Relaxed structures: Pm-3m CuAu3(100) on Pm-3m SrTiO3(100)

1 cell of CuAu3(100) on 1 of SrTiO3(100), with [001] along [010]; the film is strained by −2.4% and −2.4% in the plane and +3.7% along its normal. The learned potential PET-MAD placed the film on the substrate, for up to three pairs of terminations. DFT then relaxed up to 6 Å on each side of the interface, with the rest of the substrate held and the rest of the film rigid, and the same atoms of each slab alone.

The interface (9 Au, 3 Cu, 15 O, 5 Sr and 5 Ti atoms), relaxed in r2SCAN+rVV10:
37
Lattice="3.902 0 0 0 3.902 0 0 0 43.2" pbc="T T F"
O 1.948 1.948 6.602
Sr 0.004 0.002 6.81
O 3.901 1.949 8.548
Ti 1.952 1.952 8.502
O 1.95 3.9 8.547
O 1.95 1.949 10.513
Sr 0.002 0.001 10.556
O 1.951 0 12.448
O 0 1.951 12.448
Ti 1.951 1.951 12.448
Sr 0 0 14.399
O 1.951 1.951 14.399
O 1.951 0 16.35
O 0 1.951 16.35
Ti 1.951 1.951 16.35
Sr 0 0 18.301
O 1.951 1.951 18.301
O 1.953 0.001 20.243
Ti 1.948 1.951 20.226
O 0.002 1.951 20.258
O 1.954 1.954 22.202
Sr 3.9 3.9 22.22
O 1.955 0.004 23.976
Ti 1.945 1.946 24.082
O 0.005 1.953 24.215
Cu 0 1.946 26.328
Au 1.953 3.894 26.341
Au 1.954 1.947 28.345
Au 0.003 3.898 28.43
Cu 0.003 1.948 30.469
Au 1.954 3.899 30.482
Au 1.954 1.948 32.562
Au 0.003 3.9 32.563
Au 1.955 3.898 34.622
Cu 0.003 1.949 34.658
Au 1.956 1.944 36.687
Au 0.005 3.894 36.685

The strained slab of Pm-3m CuAu3(100) alone (9 Au and 3 Cu atoms), relaxed in r2SCAN+rVV10:
12
Lattice="3.902 0 0 0 3.902 0 0 0 24" pbc="T T F"
Au 1.955 3.899 6.826
Cu 0.004 1.948 7.008
Au 1.955 1.949 8.928
Au 0.004 3.9 8.928
Cu 0.005 1.95 11.01
Au 1.956 3.901 11.013
Au 1.956 1.95 13.083
Au 0.005 3.901 13.084
Au 1.957 3.9 15.143
Cu 0.005 1.951 15.18
Au 1.958 1.945 17.208
Au 0.007 3.896 17.206

The interface (9 Au, 3 Cu, 15 O, 5 Sr and 5 Ti atoms), relaxed in r2SCAN+rVV10:
37
Lattice="3.902 0 0 0 3.902 0 0 0 44.8" pbc="T T F"
O 1.989 0.034 7.177
O 0.046 1.979 7.183
Ti 1.89 1.905 7.271
Sr 3.867 3.886 9.011
O 1.97 1.957 9.111
O 1.979 0.001 11.062
Ti 1.908 1.948 11.079
O 0.022 1.952 11.061
Sr 0 0 13.001
O 1.951 1.951 13.001
O 1.951 0 14.952
O 0 1.951 14.952
Ti 1.951 1.951 14.952
Sr 0 0 16.903
O 1.951 1.951 16.903
O 1.951 0 18.854
O 0 1.951 18.854
Ti 1.951 1.951 18.854
O 1.951 1.953 20.798
Sr 0.002 3.898 20.769
O 1.951 0.001 22.748
O 0 1.951 22.748
Ti 1.954 1.943 22.778
Sr 0.002 3.894 24.542
O 1.951 1.956 24.7
Au 1.95 1.944 27.113
Cu 0 3.9 27.569
Au 0 1.95 29.335
Au 1.951 3.901 29.338
Cu 0 0 31.431
Au 1.951 1.951 31.417
Au 1.952 0.001 33.499
Au 0.001 1.953 33.5
Cu 0.001 0.002 35.596
Au 1.952 1.951 35.559
Au 0.002 1.948 37.622
Au 1.954 3.899 37.624

The interface (9 Au, 3 Cu, 15 O, 5 Sr and 5 Ti atoms), relaxed in r2SCAN+rVV10:
37
Lattice="3.902 0 0 0 3.902 0 0 0 44.8" pbc="T T F"
O 1.948 1.948 7.179
Sr 0.004 0.002 7.388
O 3.901 1.949 9.126
Ti 1.952 1.952 9.08
O 1.95 3.9 9.124
Sr 0.002 0.001 11.133
O 1.95 1.949 11.091
O 1.951 0 13.026
O 0 1.951 13.026
Ti 1.951 1.951 13.026
Sr 0 0 14.977
O 1.951 1.951 14.977
O 1.951 0 16.928
O 0 1.951 16.928
Ti 1.951 1.951 16.928
Sr 0 0 18.879
O 1.951 1.951 18.879
O 1.958 0.005 20.82
Ti 1.934 1.944 20.808
O 0.008 1.956 20.82
O 1.968 1.965 22.772
Sr 3.879 3.891 22.831
O 1.972 0.026 24.64
Ti 1.892 1.913 24.639
O 0.03 1.972 24.636
Au 3.816 1.935 27.249
Au 1.868 3.885 27.247
Au 1.872 1.94 29.288
Cu 3.826 3.893 29.28
Au 3.827 1.945 31.377
Au 1.876 3.896 31.376
Au 1.877 1.946 33.448
Cu 3.826 3.899 33.465
Au 3.83 1.945 35.538
Au 1.879 3.896 35.538
Cu 3.832 3.897 37.459
Au 1.879 1.943 37.679

The strained slab of Pm-3m CuAu3(100) alone (9 Au and 3 Cu atoms), relaxed in r2SCAN+rVV10:
12
Lattice="3.902 0 0 0 3.902 0 0 0 24" pbc="T T F"
Au 1.88 0.004 6.794
Au 3.831 1.955 6.793
Cu 3.831 0.005 8.793
Au 1.88 1.956 8.84
Au 1.88 0.006 10.913
Au 3.832 1.957 10.913
Cu 3.83 0.009 12.993
Au 1.881 1.958 12.977
Au 1.883 0.006 15.067
Au 3.835 1.957 15.066
Cu 3.836 0.007 16.988
Au 1.883 1.955 17.207
